Relaxed surfaces of Hg3S2F2 (I213)

Miller indices refer to the conventional cell with roughly a = 8.2 Å. A slab's termination, or an adsorbate's site, needn't be the most stable one. Unless it was free, the lattice is the bulk crystal's, which may come from another functional.

A (110) slab (16 F, 24 Hg and 16 S atoms), relaxed in r2SCAN with the first 22 atoms held:
56
Lattice="7.0882 0 0 -2.3627 13.3657 0 0 0 25.715" pbc="T T F"
F -0.155 5.231 11.031
F 2.208 11.914 11.031
F 2.828 1.671 11.411
S 6.452 1.671 11.411
S 1.727 8.354 11.411
F 5.191 8.354 11.411
Hg 5.092 3.601 11.86
S 3.362 5.269 11.856
Hg 0.367 10.284 11.86
S -1.363 11.952 11.856
Hg 5.092 0.316 12.858
Hg 0.367 6.999 12.858
Hg 1.996 1.411 13.855
S 1 3.598 13.859
Hg 4.359 8.094 13.855
S 3.362 10.281 13.859
F 4.57 2.903 14.304
S 5.725 6.169 14.304
F -0.155 9.586 14.304
S 1 12.852 14.304
F 6.933 0.219 14.684
F 2.208 6.902 14.684
F 4.883 3.824 7.035
Hg 3.004 3.521 7.634
S 3.428 0.183 8.023
S 5.81 7.066 8.037
Hg -0.13 5.012 8.243
Hg 2.042 11.339 8.184
S 0.926 2.877 8.482
S 3.297 9.395 8.472
F 2.43 5.71 8.633
F 4.541 12.89 8.844
F -0.088 10.385 9.158
Hg 0.447 8.084 9.384
Hg 5.131 0.821 9.586
Hg -0.372 12.987 9.905
Hg 4.391 6.548 9.995
Hg 4.421 10.583 10.244
Hg 1.844 3.836 10.611
Hg 2.698 4.575 15.247
Hg -1.914 11.175 15.308
Hg 6.497 2.805 15.637
Hg 2.014 9.789 15.781
Hg -0.435 7.453 16.122
F 4.428 8.347 16.567
Hg 3.734 0.075 16.767
F 0.726 4.479 16.985
F 2.94 11.693 17.012
S 3.995 5.053 17.31
S -0.643 11.921 17.303
Hg 2.631 7.018 17.438
Hg 0.002 0.142 17.54
S 5.354 1.764 17.584
S 0.935 8.675 17.664
Hg 2.538 3.482 18.26
F 1.533 1.924 18.992

A (510) slab (28 F, 42 Hg and 28 S atoms), relaxed in r2SCAN with the first 39 atoms held:
98
Lattice="8.1848 0 0 -4.0924 20.8671 0 0 0 26.0625" pbc="T T F"
S 5.824 8.273 10.967
S 1.731 11.792 11.028
Hg -1.411 20.466 10.998
Hg 2.046 14.17 11.177
Hg 4.092 11.416 11.274
F 0.268 1.289 11.609
S -1.731 11.668 11.646
F 3.824 1.816 11.715
Hg 1.411 3.612 11.8
F 3.824 5.407 11.885
F 0.268 5.934 11.991
S 2.361 16.422 11.955
Hg 0 16.675 12.326
Hg -2.046 13.921 12.423
Hg 2.682 7.625 12.603
S -2.361 16.299 12.572
S 1.731 19.818 12.634
Hg 6.139 1.328 12.782
Hg 4.092 19.441 12.879
F 0.268 9.315 13.215
F 3.824 9.842 13.32
S -1.731 19.694 13.251
Hg 1.411 11.637 13.405
F 3.824 13.433 13.491
S 6.453 3.581 13.56
F 0.268 13.96 13.596
Hg 4.092 3.833 13.931
Hg 2.046 1.079 14.028
S 1.731 3.457 14.177
S 5.824 6.976 14.239
Hg 2.682 15.65 14.208
Hg 6.139 9.354 14.387
Hg 0 6.6 14.485
F 0.268 17.341 14.82
S 2.361 6.853 14.856
F 3.824 17.867 14.925
Hg 1.411 19.663 15.01
F 7.916 0.592 15.096
S -1.731 11.607 15.165
F 7.616 2.372 6.948
Hg -0.466 4.223 7.642
F -1.009 13.58 7.836
S -2.679 16.555 7.754
Hg -0.351 15.999 8.021
F 4.196 7.188 8.056
F -0.162 6.139 8.187
Hg -2.245 18.85 8.251
Hg 5.371 8.876 8.416
F -1.006 10.044 8.452
S 1.934 16.046 8.453
S 2.11 0.304 8.733
F 4.619 10.988 8.918
Hg 1.801 18.365 9.022
Hg 7.913 0.329 9.228
S 1.534 20.708 9.234
Hg -1.527 12.275 9.329
S 1.947 3.828 9.411
Hg 2.235 6.205 9.601
Hg 4.252 3.407 9.91
S 6.566 3.647 10.133
Hg -2.887 16.369 10.195
F -0.619 18.128 10.156
S 2.324 8.465 10.348
F 4.325 18.666 10.31
F 4.386 14.113 10.424
Hg 6.211 5.941 10.697
Hg -0.029 8.609 10.798
F 4.422 1.269 15.206
Hg 4.067 11.795 15.426
S -2.283 15.348 15.673
Hg 6.774 2.69 15.795
S 1.719 11.429 15.806
Hg 2.189 9.056 15.908
Hg -0.016 14.745 16.013
Hg -1.907 17.642 16.194
F 4.328 4.635 16.546
F 4.5 9.162 16.507
S 2.346 14.811 16.456
Hg 5.364 6.87 16.621
F -0.605 5.252 16.708
S -1.66 19.882 16.914
Hg 4.196 19.944 17.045
Hg 2.405 17.118 17.145
S 1.869 19.44 17.402
Hg 3.809 2.193 17.49
Hg -1.493 11.032 17.477
S 1.538 2.768 17.619
Hg 1.856 5.108 17.754
F -0.949 13.34 17.943
Hg 5.139 14.374 17.898
F 4.596 12.283 17.969
S 6.187 2.091 18.083
S 1.967 7.444 18.346
F 4.306 16.311 18.468
Hg 6.033 4.422 18.555
Hg -0.328 7.392 18.786
F -0.978 9.789 19.021
S 5.57 6.715 19.072

A (301) slab (16 F, 24 Hg and 16 S atoms), relaxed in r2SCAN with the first 20 atoms held:
56
Lattice="8.1848 0 0 4.0924 12.9412 0 0 0 25.3099" pbc="T T F"
Hg 6.774 1.941 10.952
F 7.916 10.693 11.43
S 1.731 3.484 11.799
F 4.361 10.523 11.939
S 6.453 4.081 11.998
Hg 10.231 11.691 12.046
Hg 4.092 3.681 12.202
Hg 9.595 5.824 12.246
Hg 4.092 7.966 12.291
Hg 6.139 12.897 12.447
S 6.453 7.566 12.495
F 4.361 1.124 12.554
S 9.916 8.163 12.694
F 7.916 0.955 13.063
Hg 6.774 9.706 13.541
F 3.824 5.516 14.018
S 9.916 11.249 14.387
F 8.453 5.346 14.527
Hg 6.139 6.515 14.634
S 6.453 11.846 14.586
S 5.902 5.293 6.356
Hg 8.139 4.935 6.862
S 2.282 4.567 7.167
Hg 5.235 3.813 8.005
Hg 2.801 6.766 8.12
F 7.593 3.354 8.824
S 10.958 8.999 8.868
S 6.326 8.258 8.98
Hg 8.648 8.706 9.16
F 4.354 2.482 9.304
Hg 1.83 3.844 9.442
F 8.775 6.116 9.618
F 4.131 5.475 9.727
S 10.56 12.723 9.88
Hg 8.192 12.934 9.902
S 5.832 12.884 10.015
Hg 5.781 10.366 10.073
Hg 6.449 5.932 10.259
F 4.295 8.924 14.616
Hg 5.566 0.647 14.834
Hg 4.093 11.522 14.783
Hg 7.987 2.812 14.981
S 5.599 2.982 15.043
Hg 10.361 7.78 15.068
F 7.993 8.478 15.22
S 2.153 2.453 15.407
F 7.779 0.458 16.192
Hg 2.51 4.65 16.271
S 5.821 6.377 17.018
Hg 8.143 6.588 17.197
S 2.33 6.834 17.275
Hg 1.588 1.539 17.503
F 7.985 3.718 17.621
Hg 5.839 3.78 17.592
F 3.833 3.415 18.101
F 1.251 0.708 19.241

A (211) slab (16 F, 24 Hg and 16 S atoms), relaxed in r2SCAN with the first 21 atoms held:
56
Lattice="7.0882 0 0 0 11.575 0 0 0 28.2767" pbc="T T F"
F 4.57 8.302 12.12
S 1 9.126 12.082
S 1.727 2.894 12.339
F 5.191 2.894 12.339
Hg 4.359 5.338 12.599
Hg 0.367 0.998 12.915
Hg 6.721 7.684 13.434
Hg 0.367 4.341 13.693
F 2.208 6.167 13.791
Hg 2.73 9.131 13.75
S 5.725 11.13 13.753
Hg 4.359 1.447 14.326
F 2.208 0 14.448
S 5.725 5.787 14.524
S 3.362 3.339 15.424
F 6.933 2.514 15.461
F 0.465 8.681 15.681
S 4.089 8.681 15.681
Hg 6.721 11.126 15.94
Hg 2.73 6.785 16.256
Hg 1.996 1.896 16.775
S 0.959 10.984 7.115
Hg 0.01 1.402 7.817
S 5.907 3.36 8.585
S 6.704 8.183 8.959
F 2.235 2.294 9.123
Hg 2.246 10.993 9.071
F 3.219 8.608 9.295
Hg 4.962 6.766 9.683
Hg 4.477 1.933 9.951
Hg 5.47 9.894 10.166
Hg 0.409 3.326 10.376
Hg 1.558 7.232 10.361
S 3.205 5.361 10.457
F 7.038 0.486 10.567
S 3.741 11.418 10.921
F 6.795 5.632 11.491
Hg 2.754 10.267 16.862
Hg 5.213 3.243 16.967
F 4.496 0.442 17.057
S 1.019 5.364 17.176
Hg 6.488 7.248 17.265
S 1.008 11.556 17.879
F 4.563 5.947 18.018
S 5.746 9.11 18.904
F 3.004 3.022 18.984
S 6.369 2.694 19.092
Hg 4.699 1.043 19.395
Hg 1.99 5.31 19.363
F 3.444 11.112 19.8
Hg 4.518 7.493 20.148
Hg 0.591 8.736 20.124
Hg 5.042 4.319 20.185
F 6.878 6.278 20.275
F 2.296 8.538 21.118
S 3.428 5.683 21.294

A (100) slab (12 F, 18 Hg and 12 S atoms), relaxed in r2SCAN with the first 14 atoms held:
42
Lattice="8.1848 0 0 0 8.1848 0 0 0 25.2749" pbc="T T F"
F 7.916 4.361 11.162
F 0.268 7.916 11.162
Hg 2.046 5.503 11.431
Hg 6.139 6.774 11.431
F 4.361 4.361 11.699
F 3.824 7.916 11.699
Hg 4.092 2.046 12.842
S 6.453 1.731 13.162
S 1.731 2.361 13.162
Hg 1.411 0 13.477
Hg 6.774 4.092 13.477
S 1.731 5.824 13.792
S 6.453 6.453 13.792
Hg 4.092 6.139 14.113
F 3.536 0.795 6.981
F 4.649 3.297 6.981
F 7.563 0.301 7.319
Hg 5.589 0.923 7.306
Hg 2.596 3.169 7.306
F 0.622 3.791 7.319
Hg 0 6.139 8.769
S 2.354 5.919 9.038
S 5.831 6.358 9.038
Hg 2.606 0.064 9.539
Hg 5.579 4.029 9.539
S 5.84 1.712 9.843
S 2.345 2.381 9.843
Hg 0 2.046 9.872
F 3.777 0.332 15.182
F 4.408 3.76 15.182
Hg 6.049 1.355 15.513
Hg 2.136 2.737 15.513
F 0.308 0.415 15.917
F 7.876 3.677 15.917
Hg 0 6.139 17.144
S 2.325 5.794 17.313
S 5.86 6.484 17.313
Hg 5.576 4.164 17.384
Hg 2.609 8.113 17.384
S 5.817 1.803 17.905
Hg 0 2.046 17.865
S 2.368 2.289 17.905

A (411) slab (24 F, 36 Hg and 24 S atoms), relaxed in r2SCAN with the first 30 atoms held:
84
Lattice="11.575 0 0 -5.7875 12.2771 0 0 0 25.4923" pbc="T T F"
S 5.787 11.91 10.706
S 9.126 2.151 10.928
F 6.167 8.274 10.972
Hg -2.444 7.761 11.075
S 2.894 1.522 11.373
Hg 0.998 2.987 11.558
F 0 8.453 11.605
Hg 7.684 3.834 11.857
S -0.445 4.879 11.893
F 2.514 11.003 11.937
Hg 1.447 6.35 12.073
Hg 4.341 3.198 12.307
F -2.894 10.466 12.316
Hg -0.449 11.337 12.339
S 5.787 5.089 12.635
F 6.167 1.454 12.901
S 3.339 7.608 12.858
Hg 9.131 0.94 13.004
S -2.894 6.978 13.303
F 0 1.633 13.534
Hg 6.785 8.443 13.487
Hg 1.896 9.29 13.786
S 5.342 10.336 13.822
F 2.514 4.182 13.866
Hg -4.341 11.807 14.002
F 8.681 3.645 14.245
Hg -1.447 8.655 14.236
Hg -0.449 4.516 14.269
S 0 10.546 14.564
S 3.339 0.787 14.787
F 10.543 0.697 6.655
S 3.425 3.391 7.034
F 5.583 9.829 7.217
Hg 3.75 10.596 7.17
F 1.936 11.371 7.317
S 7.904 2.652 7.499
Hg 5.957 4.079 7.649
Hg 1.6 4.716 7.873
S 5.188 6.432 8.044
Hg -1.986 4.218 8.248
F 2.167 0.118 8.369
Hg 7.156 7.656 8.446
Hg -0.194 0.545 8.505
S -0.343 5.9 8.463
S -2.459 8.914 8.963
Hg 3.196 2.176 9.054
F 0.514 2.693 9.116
S 2.839 8.455 9.35
Hg 7.119 1.253 9.521
Hg 1.095 9.959 9.744
F 5.628 3.142 9.961
Hg -3.836 10.642 9.962
S -0.401 11.802 9.973
F 8.126 5.673 10.06
Hg 4.345 9.998 10.346
Hg 5.198 5.86 10.398
F 2.863 4.972 10.632
Hg 3.188 6.36 14.945
F 0.353 6.967 14.888
S 8.657 0.08 15.204
Hg 6.802 1.702 15.181
Hg 1.812 2.469 15.477
F 5.34 7.355 15.741
F -3.393 9.635 15.745
Hg 10.166 1.686 16.14
S 5.789 3.723 16.146
Hg 5.547 10.125 16.215
Hg 8.025 4.817 16.293
F 0.566 0.128 16.539
S 0.007 3.648 16.495
Hg -2.403 11.852 16.848
F 5.864 0.261 17.126
Hg 0.212 6.571 17.195
S 2.593 5.985 17.312
F 2.03 9.525 17.367
F 8.55 2.854 17.506
S -2.189 6.406 17.611
Hg -3.525 8.451 17.82
Hg 4.148 7.717 17.852
Hg 0.202 10.214 17.929
Hg 6.095 2.595 18.198
S 5.784 9.342 18.483
S -1.973 10.494 18.753
F 6.163 1.78 19.992
